Relaxed surfaces of NbVO5 (P4)

Miller indices refer to the conventional cell with roughly a = 6.5 Å, c = 4.1 Å. A slab's termination, or an adsorbate's site, needn't be the most stable one. Unless it was free, the lattice is the bulk crystal's, which may come from another functional.

A (001) slab (6 Nb, 30 O and 6 V atoms), relaxed in r2SCAN+rVV10 with the first 19 atoms held:
42
Lattice="6.7036 0 0 0 6.7036 0 0 0 26.7358" pbc="T T F"
O 3.352 3.352 11.329
O 1.965 0.282 11.398
O 6.422 1.965 11.398
O 0.282 4.738 11.398
O 4.738 6.422 11.398
Nb 0 0 11.624
V 3.352 0 12.353
V 0 3.352 12.353
O 3.631 1.393 13.298
O 1.393 3.073 13.298
O 5.311 3.631 13.298
O 3.073 5.311 13.298
O 0 0 13.41
Nb 3.352 3.352 13.562
O 3.352 3.352 15.337
O 1.965 0.282 15.407
O 6.422 1.965 15.407
O 0.282 4.738 15.407
O 4.738 6.422 15.407
O 1.943 0.101 7.133
O 6.603 1.943 7.133
O 0.101 4.761 7.133
O 4.761 6.603 7.133
Nb 0 0 7.575
V 3.352 0 8.117
V 0 3.352 8.117
O 3.463 1.439 9.038
O 1.439 3.241 9.038
O 5.264 3.463 9.038
O 3.241 5.264 9.038
O 0 0 9.3
Nb 3.352 3.352 9.595
Nb 0 0 15.784
V 3.352 0 16.387
V 0 3.352 16.387
O 3.593 1.38 17.355
O 1.38 3.111 17.355
O 5.324 3.593 17.355
O 3.111 5.324 17.355
O 0 0 17.485
Nb 3.352 3.352 17.726
O 3.352 3.352 19.431

A (101) slab (6 Nb, 30 O and 6 V atoms), relaxed in r2SCAN+rVV10 with the first 16 atoms held:
42
Lattice="6.7036 0 0 0 7.8107 0 0 0 26.4376" pbc="T T F"
O 0 3.632 11.548
O 3.352 7.498 11.482
O 3.073 2.38 12.167
O 6.422 6.344 12.254
V 0 0.213 12.361
O 5.311 0.938 13.029
O 1.965 4.899 13.117
O 1.393 0.459 13.315
Nb 3.352 0.834 13.398
O 4.738 4.415 13.407
Nb 0 4.773 13.455
V 3.352 5.147 14.081
O 3.631 6.828 14.178
O 0.282 2.971 14.271
O 3.352 1.745 14.923
O 0 5.69 14.988
O 0.04 6.283 7.136
V 6.7 5.944 8.665
O 6.582 4.214 8.793
O 5.087 6.618 9.228
O 1.657 6.438 9.286
O 1.963 2.635 9.639
O 4.738 2.31 9.871
Nb 6.69 2.707 10.1
Nb 3.392 6.428 10.092
V 3.325 2.942 10.618
O 0.229 0.889 10.738
O 3.557 4.676 10.7
O 3.126 4.458 15.559
O 6.579 0.639 15.661
V 0.014 2.349 15.865
O 5.306 2.995 16.512
O 1.346 2.764 16.797
Nb 3.351 2.876 17.05
Nb 6.659 7.116 17.096
O 4.871 6.382 17.225
O 1.794 6.495 17.202
O 3.435 1.039 17.602
V 3.35 7.091 17.89
O 6.634 0.411 18.386
O 3.395 3.836 18.444
O 3.324 6.869 19.437
